Relaxed structures: amorphous In49Si25Sn19Ga7 oxide

A learned potential made each cell by melting and quenching, and DFT then relaxed it at 0 K.

A cell of the glass, with its volume free (Ga2In18O62Si9Sn7), relaxed in r2SCAN+rVV10:
98
Lattice="10.8761 0 0 0 10.8761 0 0 0 10.8761" pbc="T T T"
Si 2.155 4.888 0.028
O 1.686 3.334 0.121
O 10.853 1.378 0.344
O 7.236 4.781 0.712
O 6.331 2.282 0.751
O 3.637 4.948 0.823
O 1.064 5.792 0.861
O 3.185 7.935 0.933
O 7.893 8.68 0.874
Sn 9.773 8.06 0.978
O 10.659 9.823 1.02
O 8.177 0.659 1.114
O 9.53 6.035 1.405
O 5.709 7.147 1.394
In 3.397 9.906 1.507
O 5.612 9.784 1.687
Si 6.558 8.453 1.809
Sn 10.025 0.819 2.057
O 3.969 0.987 2.229
Si 0.22 5.96 2.304
In 3.366 6.409 2.325
In 6.069 0.969 2.362
In 8.335 4.489 2.46
O 0.21 7.618 2.469
O 9.56 2.775 2.573
O 1.029 1.444 2.927
O 1.599 5.334 3.145
O 7.152 8.173 3.321
O 2.358 9.924 3.343
In 0.606 3.344 3.477
O 10.15 5.223 3.556
O 9.914 10.398 3.609
O 6.671 4.89 3.74
O 7.24 0.315 3.916
Sn 2.8 1.019 3.856
In 0.589 9.053 4.017
O 5.889 2.344 4.121
O 4.236 6.89 4.091
O 2.942 3.036 4.334
In 6.23 6.835 4.621
In 8.221 9.55 4.612
Si 6.335 3.692 4.841
O 1.46 7.415 4.889
O 9.632 8.069 5.018
O 4.225 0.523 5.271
Ga 6.112 0.616 5.385
In 0.496 5.603 5.388
O 0.395 3.527 5.517
O 1.854 0.535 5.694
Si 3.397 3.74 5.753
O 7.607 3.688 5.821
O 5.026 4.206 5.754
Sn 3.18 7.155 5.847
O 2.63 5.184 5.942
O 6.528 9.66 5.891
O 7.676 6.614 6.064
O 3.669 9.097 6.063
Si 9.068 7.4 6.437
Si 3.169 10.626 6.489
O 5.082 6.937 6.622
In 1.022 2.11 6.917
O 6.762 1.385 6.988
O 3.102 2.77 7.009
O 10.257 6.383 6.976
O 8.803 8.643 7.383
O 1.986 7.406 7.532
In 5.441 8.939 7.485
O 4.362 0.056 7.689
O 9.926 2.444 7.694
Sn 8.036 2.994 7.661
In 6.139 5.471 7.653
O 2.037 10.115 7.691
O 8.055 4.993 8.239
Sn 5.326 1.552 8.476
O 6.121 3.377 8.504
Si 2.289 8.716 8.457
In 0.455 6.495 8.881
O 1.225 1.505 8.959
O 3.814 8.61 8.979
O 6.428 8.266 9.177
In 8.221 9.219 9.264
O 9.579 10.682 9.301
O 2.244 5.563 9.462
O 5.299 5.675 9.519
O 1.1 8.632 9.582
O 6.659 0.522 9.684
O 10.394 4.788 9.67
In 10.506 2.773 9.759
O 4.181 2.338 9.925
O 8.358 2.552 9.884
O 9.528 7.445 9.942
Sn 0.483 10.573 10.09
In 8.536 5.494 10.192
Ga 2.506 1.814 10.354
In 4.753 7.421 10.396
Si 7.491 1.468 10.746
In 5.418 4.004 10.734
O 2.389 0.023 10.819

A cell of the glass, with its volume free (Ga3In17O62Si9Sn7), relaxed in r2SCAN+rVV10:
98
Lattice="10.7236 0 0 0 10.7236 0 0 0 10.7236" pbc="T T T"
O 6.451 2.906 0.031
In 9.982 4.406 0.446
O 0.875 9.289 0.362
O 0.597 1.639 0.532
In 4.156 6.179 0.511
O 8.292 0.441 0.826
In 0.966 7.217 0.975
Si 2.464 3.367 1.103
O 1.263 4.421 1.087
O 5.991 6.966 1.243
In 1.624 0.196 1.547
O 3.817 4.304 1.469
In 9.34 9.457 1.497
O 2.907 7.386 1.595
In 7.605 2.072 1.693
O 4.955 1.78 1.898
O 9.277 3.218 1.981
O 3.495 10.178 2.224
O 2.382 2.252 2.344
O 10.224 7.724 2.276
Ga 4.962 3.677 2.776
Si 6.379 6.628 2.793
O 0.093 10.338 2.837
Si 4.578 0.499 2.869
O 6.031 10.512 2.913
O 7.859 6.163 3.004
O 8.146 8.927 3.178
O 6.737 3.172 3.294
O 5.312 5.519 3.286
In 3.543 8.162 3.351
O 10.468 5.484 3.451
O 5.77 7.997 3.629
In 10.228 3.44 3.787
Ga 9.303 7.037 3.786
Si 6.767 9.376 3.803
O 4.003 0.908 4.33
O 0.596 1.602 4.283
O 4.008 3.551 4.336
O 2.855 6.397 4.297
Si 10.522 0.15 4.356
O 8.937 0.532 4.487
Sn 2.445 2.375 4.527
Ga 1.174 5.763 4.585
Si 7.175 3.356 4.873
O 1.265 3.96 5.007
O 3.076 9.125 5.064
O 8.713 3.69 5.166
In 4.391 5.349 5.314
O 0.212 7.206 5.315
O 6.586 9.871 5.34
O 8.29 7.405 5.447
O 0.294 9.923 5.541
O 6.737 1.933 5.64
O 6.243 4.314 5.791
Sn 1.537 8.416 6.2
Sn 8.213 0.557 6.383
O 2.767 1.763 6.411
In 3.815 10.652 6.359
O 5.026 6.927 6.46
In 6.509 8.298 6.723
O 9.737 1.716 6.897
O 2.3 6.622 7.049
Sn 9.248 7.5 7.165
Sn 5.93 2.831 7.361
O 4.15 4.18 7.408
O 8.354 9.504 7.411
In 9.628 3.605 7.481
O 9.953 5.626 7.535
O 2.394 9.61 7.52
O 5.097 9.665 7.712
O 7.146 1.163 8.023
O 0.267 8.078 8.028
O 1.186 4.045 8.124
Sn 2.699 2.785 8.189
In 4.198 6.285 8.208
O 7.516 7.1 8.159
O 4.522 1.787 8.366
O 7.292 3.889 8.379
Sn 1.021 6.013 8.515
O 1.33 1.4 8.763
In 1.201 9.9 9.119
Si 4.737 9.518 9.336
O 10.014 0.207 9.389
In 7.948 10.513 9.495
O 9.826 2.968 9.588
O 4.953 7.904 9.595
Si 0.02 1.621 9.748
O 2.721 6.148 9.693
O 5.547 5.285 9.781
Si 6.837 4.262 9.907
O 3.414 10.299 9.903
O 10.662 6.193 10.228
In 7.185 7.143 10.213
O 5.895 10.374 10.158
O 3.041 2.724 10.403
In 4.757 1.431 10.46
O 8.445 8.689 10.476
O 7.994 5.133 10.638

A cell of the glass, with its volume free (Ga2In18O62Si9Sn7), relaxed in r2SCAN+rVV10:
98
Lattice="10.86 0 0 0 10.86 0 0 0 10.86" pbc="T T T"
Si 4.011 2.102 0.197
Sn 9.749 2.256 0.228
O 2.835 1.024 0.307
O 9.573 9.17 0.383
O 3.303 6.781 0.488
O 0.717 2.919 0.64
Si 7.467 5.982 0.623
O 6.481 7.333 0.573
O 1.511 8.841 0.705
In 1.065 0.04 0.8
O 6.462 4.889 1.32
O 8.863 6.11 1.434
O 4.969 2.348 1.459
Sn 8.178 10.255 1.486
O 9.995 0.668 1.625
In 10.203 7.694 1.679
In 6.986 2.749 1.846
In 4.904 6.415 1.775
O 9.141 3.221 2.093
O 0.719 5.987 2.092
O 3.423 5.132 2.561
O 7.542 0.818 2.719
O 8.338 8.675 2.652
O 1.751 10.83 2.781
O 2.31 2.714 2.887
Si 2.096 5.991 3.024
In 10.242 4.672 3.175
In 4.238 3.339 3.345
O 5.711 7.362 3.349
O 2.772 7.469 3.267
Si 2.451 1.25 3.489
O 10.735 8.361 3.59
In 9.359 1.464 3.657
O 4.039 1.022 3.774
O 6.204 3.145 3.785
In 1.795 9.144 4.014
In 7.587 7.493 4.174
O 10.813 2.935 4.396
O 1.447 5.414 4.402
O 8.877 5.772 4.391
O 10.156 10.72 4.622
In 4.378 7.641 4.913
O 1.853 1.207 5.036
Si 10.161 9.173 4.962
O 3.543 9.534 5.024
O 4.323 5.482 5.271
O 8.449 2.216 5.405
Si 0.879 2.411 5.638
O 8.752 8.657 5.6
O 6.154 0.278 5.732
Sn 4.149 0.405 5.717
Sn 6.519 2.437 5.699
O 0.651 8.816 5.858
O 4.52 2.444 6.013
Ga 8.498 5.017 6.026
O 6.226 7.805 5.971
O 6.77 4.424 6.113
Sn 2.509 5.373 6.152
O 1.884 3.466 6.36
O 2.99 7.353 6.546
O 0.112 1.597 6.841
In 7.176 9.597 6.804
O 9.848 4.139 6.867
In 5.683 5.919 7.05
O 0.975 6.097 7.298
O 7.978 6.254 7.351
O 3.182 0.579 7.472
In 9.053 2.14 7.5
Ga 1.463 7.989 7.476
O 6.966 2.272 7.755
O 3.836 4.723 7.822
In 3.719 2.615 7.947
O 8.507 0.028 8.048
In 1.257 0.561 8.267
O 0.633 9.436 8.368
O 5.801 9.955 8.357
Sn 10.721 4.929 8.49
Si 8.361 6.699 8.84
O 5.244 6.87 8.895
O 1.842 2.499 8.996
O 7.88 8.25 8.996
O 9.957 6.67 9.115
O 2.332 7.683 9.232
In 6.666 0.868 9.295
O 9.793 3.295 9.313
In 9.639 9.626 9.255
In 3.399 5.864 9.457
O 4.85 1.937 9.653
O 1.388 4.91 9.806
O 10.726 0.636 9.949
O 7.716 5.65 9.906
Sn 5.874 8.606 9.859
Si 1.732 3.396 10.36
Si 2.768 8.248 10.72
O 4.108 9.146 10.679
O 3.289 3.622 10.824
O 6.86 10.166 10.838
O 7.803 1.888 10.858

A cell of the glass, with its volume free (Ga3In19O65Si9Sn7), relaxed in r2SCAN+rVV10:
103
Lattice="10.8566 0 0 0 10.8566 0 0 0 10.8566" pbc="T T T"
O 4.976 10.592 0.107
In 9.893 0.566 0.218
Ga 1.257 9.188 0.316
O 6.446 2.4 0.395
In 2.093 4.326 0.368
Si 8.051 8.598 0.495
O 7.908 10.209 0.577
In 2.967 1.047 0.723
O 9.404 7.888 0.945
O 10.032 2.604 0.992
O 0.879 0.191 1.216
O 0.272 5.243 1.222
O 3.787 7.774 1.239
O 6.741 7.92 1.269
O 5.321 4.896 1.584
Sn 5.007 9.364 1.691
O 2.634 2.856 1.759
Sn 7.12 5.79 1.846
Si 6.822 2.55 1.968
O 1.199 8.692 2.204
O 7.764 3.856 2.332
O 8.006 1.479 2.447
O 3.478 10.628 2.369
O 2.391 5.365 2.487
O 9.57 10.097 2.589
O 5.459 2.484 2.827
Si 0.739 5.245 2.785
O 6.098 10.623 2.778
In 9.836 7.891 2.933
Sn 9.623 2.707 2.965
O 8.879 6.037 2.953
In 2.789 7.383 3.056
In 3.855 3.873 3.197
Sn 0.649 10.434 3.182
Ga 7.861 10.538 3.157
O 4.892 8.3 3.495
O 0.144 4.008 3.617
O 0.579 6.602 3.652
O 6.52 6.258 3.82
In 4.633 0.889 3.945
O 10.803 1.355 3.916
O 7.632 8.709 4.114
Si 6.247 7.817 4.267
O 3.185 2.307 4.484
O 10.534 8.895 4.686
O 8.546 3.105 4.752
O 3.705 5.134 4.841
O 1.855 10.654 4.76
O 8.05 0.454 4.937
In 8.338 5.28 4.858
O 2.568 7.874 5.04
In 1.432 1.842 5.438
O 6.028 2.239 5.413
Si 7.623 1.947 5.51
O 4.859 10.518 5.584
In 0.658 7.269 5.764
Sn 3.213 9.579 5.756
O 5.863 7.716 5.856
In 9.125 9.765 5.907
O 9.862 5.945 6.083
Si 3.252 5.063 6.38
O 6.941 5.27 6.477
O 1.742 5.622 6.686
Si 5.828 6.422 6.826
O 0.285 2.913 6.927
O 10.292 0.172 7.063
O 7.912 1.993 7.086
O 3.363 3.572 7.102
O 4.341 5.988 7.184
O 2.194 0.907 7.258
In 5.281 2.593 7.323
O 8.477 8.521 7.392
O 0.308 8.481 7.496
O 2.797 9.254 7.633
In 10.836 4.913 7.667
Sn 9.666 1.852 8.048
O 6.498 6.999 8.233
Sn 1.06 10.336 8.273
Si 7.208 8.474 8.4
In 2.014 2.579 8.527
O 6.338 9.776 8.48
O 5.032 1.124 8.682
O 9.219 3.733 8.735
O 5.994 3.994 8.729
In 7.695 5.185 8.696
Ga 9.966 8.016 8.846
O 9.721 6.209 8.977
In 4.248 9.971 8.981
O 0.383 1.288 9.306
O 8.6 1.026 9.533
O 0.902 4.175 9.509
O 4.44 8.007 9.635
O 8.073 8.212 9.758
O 10.674 9.485 9.877
In 6.647 0.659 9.987
O 2.371 10.395 10.041
O 3.334 2.728 10.153
O 3.557 5.59 10.427
O 1.816 7.574 10.443
In 5.076 3.978 10.549
Si 3.403 7.22 10.534
In 9.805 4.415 10.704
O 7.839 5.283 10.851

A cell of the glass, with its volume free (Ga3In17O62Si9Sn7), relaxed in r2SCAN+rVV10:
98
Lattice="10.9702 0 0 0 10.9702 0 0 0 10.9702" pbc="T T T"
O 5.448 10.837 0.047
In 10.951 4.878 0.103
O 3.062 1.655 0.207
O 9.077 3.898 0.17
O 8.358 8.964 0.173
O 6.371 2.673 0.592
O 5.383 5.438 0.679
O 10.219 6.709 0.816
Sn 3.116 8.164 1.06
O 7.644 6.451 1.202
O 1.233 8.866 1.151
Ga 5.949 7.289 1.277
O 8.28 1.022 1.378
O 10.206 10.183 1.544
O 3.382 3.961 1.634
Si 5.319 10.294 1.589
O 0.639 3.686 1.695
O 1.391 0.506 1.805
Si 6.98 1.834 1.85
Sn 2.273 2.363 2.002
Si 9.07 6.674 2.024
O 6.34 9.101 1.999
O 3.786 9.943 1.971
In 8.363 9.77 2.239
Si 0.667 10.02 2.206
O 5.913 0.653 2.405
O 4.32 7.134 2.386
In 4.717 5.056 2.719
O 9.43 5.283 2.857
O 8.985 7.932 2.974
O 7.133 2.71 3.19
O 3.71 1.622 3.429
Ga 0.294 4.393 3.436
O 6.59 5.355 3.667
O 1.149 9.586 3.664
O 1.473 2.848 3.918
In 2.836 10.657 3.964
Sn 8.246 4.129 4.096
O 1.315 5.778 4.054
O 7.77 10.468 4.208
O 10.087 0.677 4.347
O 10.064 3.434 4.537
In 6.006 0.621 4.633
O 3.95 4.393 4.559
O 4.637 9.889 4.607
Ga 0.323 1.811 5.097
Si 8.772 0.363 5.205
Sn 3.163 2.591 5.223
O 2.073 0.893 5.496
Sn 2.557 5.611 5.555
In 5.973 5.738 5.629
O 4.152 6.935 5.551
O 7.789 1.612 5.673
O 7.746 4.586 5.964
O 4.814 1.699 6.084
O 6.702 7.706 6.156
Sn 4.979 8.722 6.172
O 2.172 3.817 6.513
O 10.178 7.31 6.47
O 9.134 10.417 6.527
O 5.965 10.521 6.729
In 8.549 8.412 6.756
O 0.089 1.773 6.925
O 5.096 4.446 6.949
O 1.669 6.574 7.077
Si 5.344 0.886 7.438
In 7.717 3.177 7.457
Si 0.043 6.51 7.575
O 10.431 5.034 7.794
O 3.929 8.667 7.853
In 10.146 0.398 8.199
In 0.492 3.315 8.23
O 6.297 1.847 8.319
Si 5.109 4.752 8.511
O 4.254 0.435 8.595
O 9.216 2.518 8.611
O 9.004 8.611 8.758
O 6.721 4.731 8.927
In 2.529 7.373 8.898
O 4.205 6.028 8.951
O 6.583 9.249 8.978
O 0.389 7.202 9.059
O 4.361 3.58 9.399
O 0.313 10.065 9.419
Sn 4.738 9.555 9.503
O 8.489 0.12 9.557
Si 8.01 9.532 9.667
O 1.466 4.37 9.778
O 0.268 1.732 9.915
In 4.938 1.808 10.224
O 2.857 9.388 10.194
In 1.657 0.241 10.505
In 9.25 1.846 10.645
In 10.493 8.484 10.556
In 3.327 4.854 10.726
O 4.905 8.121 10.946
In 7.193 4.686 10.964
O 2.344 6.671 10.966

A cell of the glass, with its volume free (Ga2In18O64Si10Sn7), relaxed in r2SCAN+rVV10:
101
Lattice="10.8814 0 0 0 10.8814 0 0 0 10.8814" pbc="T T T"
O 0.085 2.375 0.073
O 3.598 1.103 0.371
In 7.68 1.778 0.588
O 10.555 5.018 0.636
O 6.835 6.472 0.629
In 3.998 3.025 0.859
In 6.016 8.28 0.992
In 8.568 5.429 1.063
O 4.793 9.893 1.092
O 1.622 10.287 1.146
Si 10.699 3.463 1.218
O 9.333 7.519 1.41
O 4.767 4.824 1.574
O 5.927 2.079 1.7
O 8.267 0.001 1.779
O 9.123 3.216 1.81
O 2.674 6.372 1.777
In 0.519 6.892 1.789
In 10.491 10.303 1.818
O 0.996 3.642 2.282
In 3.044 0.176 2.377
O 10.734 1.257 2.603
O 3.09 2.315 2.749
Si 3.862 5.661 2.669
O 6.966 8.774 2.866
O 7.888 5.367 3.006
O 0.52 8.625 3.022
Si 7.793 10.187 3.183
O 0.088 5.793 3.4
O 4.877 6.695 3.432
O 3.188 8.94 3.422
Ga 5.735 1.644 3.456
Si 2.045 3.367 3.463
O 3.05 4.661 3.719
In 8.457 3.604 3.845
Si 1.681 9.11 4.022
O 9.15 9.912 4.036
O 6.95 0.373 4.096
O 4.325 0.582 4.119
In 7.254 6.901 4.101
O 1.601 10.745 4.133
O 6.37 3.151 4.346
Sn 10.854 1.09 4.516
O 1.167 2.829 4.773
O 9.12 1.995 4.948
Si 10.408 5.994 4.852
In 4.514 8.284 4.855
O 9.361 7.238 4.997
O 9.609 4.621 5.29
O 6.51 8.253 5.502
O 1.657 8.531 5.55
Si 4.155 0.62 5.779
O 6.443 5.633 5.796
O 0.828 5.808 5.929
In 9.265 9.097 6.021
In 7.568 1.296 6.14
Sn 5.584 3.813 6.105
O 10.633 10.792 6.137
O 5.386 1.549 6.258
O 4.306 9.943 6.289
O 2.768 1.102 6.421
In 0.106 3.854 6.716
O 3.808 4.128 6.739
O 4.055 7.363 6.78
In 1.569 10.451 7.004
O 7.116 3.108 7.11
Sn 1.893 7.099 7.072
O 8.038 10.461 7.114
Sn 6.37 7.103 7.222
O 8.339 7.664 7.469
O 10.836 7.821 7.58
O 9.547 2.625 7.754
O 9.746 5.342 7.98
Ga 4.199 9.052 8.001
O 1.206 2.858 8.161
Si 9.62 6.938 8.194
O 2.303 8.789 8.154
O 5.943 8.681 8.423
In 8.167 4.069 8.54
O 2.215 5.79 8.538
In 3.03 3.717 8.595
O 6.607 5.631 8.574
O 0.798 0.095 8.873
In 7.44 10.284 9.057
Sn 10.597 1.704 9.162
O 3.795 10.136 9.505
O 8.737 1.025 9.82
O 4.855 3.582 9.778
O 9.379 7.116 9.782
O 6.072 0.558 10.136
In 1.575 9.52 10.147
O 4.451 6.828 10.323
Sn 5.764 5.25 10.382
Sn 2.602 6.12 10.548
O 7.558 3.979 10.568
O 7.671 8.944 10.645
Si 4.638 0.015 10.667
O 2.466 4.151 10.674
O 1.256 7.528 10.756
O 10.234 9.487 10.768
Si 9.151 8.291 10.874
